Relaxed structures: P-6m2 MoP(10-10) on I41/amd ThSiO4(110)

6 cells of MoP(10-10) on 2 of ThSiO4(110), with [0001] along [001]; the film is strained by +4.0% and −0.5% in the plane and −0.7% along its normal. The learned potential PET-MAD placed the film on the substrate, for up to three pairs of terminations. DFT then relaxed up to 6 Å on each side of the interface, with the rest of the substrate held and the rest of the film rigid, and the same atoms of each slab alone.

The interface (30 Mo, 64 O, 30 P, 16 Si and 16 Th atoms), relaxed in r2SCAN+rVV10:
156
Lattice="3.3681 5.3604 0 -8.5313 5.3604 0 0 0 46.08" pbc="T T F"
O -1.371 1.268 6.584
O -1.205 4.093 6.575
O -3.953 6.628 6.584
O -3.787 9.453 6.575
Si -1.291 2.683 7.388
Si -3.873 8.043 7.388
Th -5.555 5.359 7.544
Th 0.395 5.359 7.544
O -2.657 2.389 8.327
O 0.073 2.984 8.332
O -5.239 7.75 8.327
O -2.508 8.345 8.332
O -3.92 4.983 9.117
O 2.029 4.983 9.117
O -7.196 5.743 9.11
O -1.247 5.743 9.11
Si 0 0.002 9.989
Th -4.264 2.683 9.984
Th 1.686 2.683 9.984
Si -2.581 5.363 9.989
O -0.189 1.354 10.879
O -2.39 4.014 10.883
O -2.77 6.714 10.879
O -4.971 9.374 10.883
O -5.366 4.004 11.605
O 0.583 4.004 11.605
O -5.748 6.719 11.608
O 0.201 6.719 11.608
Th -1.291 2.68 12.49
Si -5.556 5.36 12.49
Si 0.393 5.36 12.49
Th -3.872 8.041 12.49
O -6.867 4.95 13.381
O -0.917 4.95 13.381
O -4.246 5.77 13.381
O 1.703 5.77 13.381
O 0.374 2.27 14.118
O -2.955 3.09 14.118
O -2.208 7.631 14.118
O -5.537 8.45 14.118
Th 0 0 15.009
Si -4.266 2.68 15.009
Si 1.684 2.68 15.009
Th -2.582 5.36 15.009
O -4.465 4.038 15.9
O 1.485 4.039 15.9
O -6.648 6.682 15.9
O -0.698 6.682 15.9
O -1.092 1.322 16.637
O -1.49 4.038 16.637
O -3.673 6.682 16.637
O -4.072 9.399 16.637
Si -1.291 2.68 17.528
Th -5.556 5.36 17.528
Th 0.393 5.36 17.528
Si -3.872 8.041 17.528
O -2.601 2.27 18.419
O 0.019 3.09 18.419
O -5.183 7.631 18.419
O -2.562 8.45 18.419
O -3.892 4.95 19.155
O 2.058 4.951 19.155
O -7.221 5.77 19.155
O -1.271 5.77 19.155
Si 0 0 20.047
Th -4.266 2.68 20.047
Th 1.684 2.68 20.047
Si -2.582 5.36 20.047
O -0.201 1.354 20.934
O -2.381 4.007 20.935
O -2.784 6.728 20.923
O -4.961 9.354 20.924
O -5.336 4.005 21.667
O 0.595 4.009 21.718
O -5.779 6.718 21.668
O 0.193 6.712 21.719
Th -3.873 8.042 22.523
Th -1.29 2.68 22.582
Si -5.556 5.362 22.56
Si 0.394 5.36 22.629
O -6.877 4.898 23.413
O -4.231 5.826 23.406
O -0.909 4.97 23.538
O 1.698 5.75 23.537
O 0.347 2.138 24.124
O -2.927 3.222 24.125
O -2.187 7.689 24.23
O -5.556 8.39 24.237
Si -4.26 2.94 25.025
Si -6.856 7.787 25.03
Th -2.602 5.488 25.123
Th -5.142 10.595 25.126
O -4.417 4.353 25.76
O -6.707 6.382 25.78
O 1.334 3.619 26.113
O -0.557 7.116 26.118
P -0.772 0.486 27.799
P 0.968 3.284 27.789
P -1.82 4.894 27.803
P -4.628 6.755 27.797
P -0.189 7.459 27.791
P -3.121 9.344 27.796
Mo -4.139 4.457 28.722
Mo -6.98 6.283 28.717
Mo -1.295 2.69 28.787
Mo -2.455 7.14 28.808
Mo -5.297 8.962 28.805
Mo 0.389 5.37 28.881
P -4.978 3.153 30.599
P -7.81 4.943 30.605
P -3.311 5.799 30.608
P -6.143 7.588 30.596
P -2.128 1.367 30.667
P -0.46 4.014 30.667
Mo 0.143 1.79 31.51
Mo -2.732 3.591 31.511
Mo 1.824 4.476 31.521
Mo -5.561 5.371 31.5
Mo -1.045 6.266 31.521
Mo -3.877 8.051 31.505
P -0.715 0.457 33.374
P -3.558 2.244 33.374
P 0.969 3.137 33.374
P -6.402 4.031 33.374
P -1.874 4.924 33.374
P -4.718 6.711 33.374
Mo -1.295 2.692 34.283
Mo -4.139 4.479 34.283
Mo 0.389 5.372 34.283
Mo -6.983 6.266 34.283
Mo -2.455 7.159 34.283
Mo -5.299 8.946 34.283
P -2.135 1.349 36.155
P -4.979 3.135 36.155
P -0.451 4.029 36.155
P -7.823 4.922 36.155
P -3.295 5.816 36.155
P -6.139 7.602 36.155
Mo 0.131 1.797 37.057
Mo -2.713 3.583 37.057
Mo 1.815 4.477 37.057
Mo -5.556 5.37 37.057
Mo -1.029 6.264 37.057
Mo -3.873 8.05 37.057
P -0.709 0.457 38.975
P -3.552 2.244 38.975
P 0.976 3.137 38.975
P -6.396 4.03 38.975
P -1.868 4.924 38.975
P -4.712 6.71 38.975
Mo -1.288 2.691 39.614
Mo -4.132 4.478 39.614
Mo 0.396 5.371 39.614
Mo -6.976 6.264 39.614
Mo -2.448 7.158 39.614
Mo -5.292 8.945 39.614

The strained slab of P-6m2 MoP(10-10) alone (30 Mo and 30 P atoms), relaxed in r2SCAN+rVV10:
60
Lattice="3.3681 5.3604 0 -8.5313 5.3604 0 0 0 25.6" pbc="T T F"
P -0.716 0.467 6.921
P -3.56 2.255 6.92
P 0.968 3.147 6.921
P -6.404 4.041 6.921
P -1.876 4.936 6.921
P -4.72 6.721 6.921
Mo -1.296 2.7 7.908
Mo -4.14 4.488 7.908
Mo 0.388 5.381 7.909
Mo -6.983 6.275 7.909
Mo -2.456 7.168 7.909
Mo -5.3 8.954 7.909
P -2.138 1.361 9.732
P -4.982 3.148 9.732
P -0.454 4.041 9.732
P -7.826 4.934 9.732
P -3.298 5.828 9.732
P -6.142 7.615 9.733
Mo 0.126 1.808 10.616
Mo -2.718 3.594 10.616
Mo 1.81 4.488 10.616
Mo -5.562 5.381 10.616
Mo -1.034 6.274 10.616
Mo -3.878 8.061 10.616
P -0.716 0.467 12.479
P -3.56 2.254 12.479
P 0.968 3.147 12.479
P -6.404 4.041 12.479
P -1.876 4.934 12.479
P -4.72 6.721 12.479
Mo -1.296 2.702 13.388
Mo -4.14 4.489 13.388
Mo 0.388 5.382 13.388
Mo -6.984 6.276 13.388
Mo -2.456 7.169 13.388
Mo -5.3 8.956 13.388
P -2.137 1.359 15.26
P -4.98 3.146 15.26
P -0.452 4.039 15.26
P -7.824 4.932 15.26
P -3.296 5.826 15.26
P -6.14 7.612 15.26
Mo 0.13 1.807 16.162
Mo -2.714 3.594 16.162
Mo 1.814 4.487 16.162
Mo -5.558 5.38 16.162
Mo -1.03 6.274 16.162
Mo -3.874 8.06 16.162
P -0.71 0.467 18.079
P -3.554 2.253 18.079
P 0.974 3.147 18.079
P -6.397 4.04 18.079
P -1.87 4.934 18.079
P -4.713 6.721 18.079
Mo -1.29 2.701 18.719
Mo -4.133 4.488 18.719
Mo 0.395 5.381 18.719
Mo -6.977 6.274 18.719
Mo -2.449 7.168 18.719
Mo -5.293 8.955 18.719
